Relaxed crystal structures

LiCuS (P-43m), relaxed in HSE06:
{"group": "P-43m", "cell": {"a": 5.591}, "sites": [["Cu", "3c", 0, 0.5, 0.5], ["Cu", "1b", 0.5, 0.5, 0.5], ["Li", "1a", 0, 0, 0], ["Li", "3d", 0.5, 0, 0], ["S", "4e", 0.2499, 0.2499, 0.2499]]}

CsCu3S2 (P-3m1), relaxed in HSE06:
{"group": "P-3m1", "cell": {"a": 5.493, "c": 6.645}, "sites": [["Cs", "1b", 0, 0, 0.5], ["Cu", "3e", 0.5, 0, 0], ["S", "2d", "1/3", "2/3", 0.2229]]}

NaCu3S2 (P-42m), relaxed in HSE06:
{"group": "P-42m", "cell": {"a": 6.411, "c": 6.478}, "sites": [["Na", "2f", 0.5, 0, 0.5], ["Cu", "4i", 0.2944, 0, 0], ["Cu", "2g", 0, 0, 0.2961], ["S", "4n", 0.2397, 0.2397, 0.2396]]}

TlCu3S2 (P-42m), relaxed in HSE06:
{"group": "P-42m", "cell": {"a": 6.564, "c": 7.325}, "sites": [["Tl", "2f", 0.5, 0, 0.5], ["Cu", "4i", 0.2964, 0, 0], ["Cu", "2g", 0, 0, 0.2512], ["S", "4n", 0.2342, 0.2342, 0.2097]]}

NaLiCu2S2 (P-42m), relaxed in HSE06:
{"group": "P-42m", "cell": {"a": 5.826, "c": 5.781}, "sites": [["Na", "1a", 0, 0, 0], ["Na", "1c", 0, 0, 0.5], ["Li", "2e", 0.5, 0, 0], ["Cu", "1d", 0.5, 0.5, 0], ["Cu", "1b", 0.5, 0.5, 0.5], ["Cu", "2f", 0.5, 0, 0.5], ["S", "4n", 0.2682, 0.2682, 0.2527]]}

LiCuS (C2/c), relaxed in HSE06:
{"group": "I2/a", "cell": {"a": 6.011, "b": 11.18, "c": 5.594, "beta": 89.29}, "sites": [["Cu", "4a", 0, 0, 0], ["Cu", "4e", 0.25, 0.2174, 0], ["Li", "4e", 0.25, 0.7671, 0], ["Li", "4e", 0.25, 0.4928, 0], ["S", "8f", -0.0015, 0.1356, 0.2774]]}

Cu2MgS2 (C2), relaxed in r2SCAN:
{"group": "I2", "cell": {"a": 6.173, "b": 11.447, "c": 5.3, "beta": 90.29}, "sites": [["Cu", "4c", 0.2082, 0, -0.0077], ["Cu", "2a", 0, 0.191, 0], ["Cu", "2b", 0.5, 0.7489, 0], ["Mg", "2b", 0.5, 0.262, 0], ["Mg", "2a", 0, 0.4981, 0], ["S", "4c", 0.2658, 0.1406, 0.726], ["S", "4c", 0.2764, 0.8627, 0.2585]]}

NaCu3S2 (P-42m), relaxed in PBEsol:
{"group": "P-42m", "cell": {"a": 6.166, "c": 6.456}, "sites": [["Na", "1b", 0.5, 0.5, 0.5], ["Na", "1d", 0.5, 0.5, 0], ["Cu", "4i", 0.299, 0, 0], ["Cu", "2g", 0, 0, 0.3024], ["S", "4n", 0.2434, 0.2434, 0.241]]}

LiCuS (R3), relaxed in HSE06:
{"group": "R3", "cell": {"a": 7.976, "c": 10.031}, "sites": [["Cu", "3a", 0, 0, 0.055], ["Cu", "9b", 0.4098, 0.2614, 0.1839], ["Li", "3a", 0, 0, 0.4782], ["Li", "9b", 0.6736, 0.8103, 0.311], ["S", "3a", 0, 0, 0.7159], ["S", "9b", 0.1916, 0.3364, 0.0695]]}

CuAuS (Fddd), relaxed in r2SCAN:
{"group": "Fddd", "origin": 1, "cell": {"a": 9.232, "b": 9.368, "c": 9.776}, "sites": [["Au", "16c", 0.125, 0.125, 0.125], ["Cu", "16g", 0, 0, 0.3426], ["S", "16e", 0.3004, 0, 0]]}

LiCuS (P1), relaxed in HSE06:
{"group": "P1", "cell": {"a": 5.675, "b": 5.699, "c": 5.738, "alpha": 86.28, "beta": 87.39, "gamma": 89.56}, "sites": [["Cu", "1a", 0.07, 0.07, 0.07], ["Cu", "1a", 0.597, 0.9606, 0.0467], ["Cu", "1a", 0.925, 0.0865, 0.593], ["Cu", "1a", 0.0522, 0.6169, 0.5574], ["Li", "1a", -0.0221, 0.5409, 0.0193], ["Li", "1a", 0.4813, 0.4779, -0.0041], ["Li", "1a", 0.4476, 0.0088, 0.508], ["Li", "1a", 0.515, 0.509, 0.4886], ["S", "1a", 0.7179, 0.754, 0.7374], ["S", "1a", 0.7428, 0.2462, 0.2538], ["S", "1a", 0.2622, 0.7521, 0.2311], ["S", "1a", 0.2236, 0.2864, 0.7434]]}
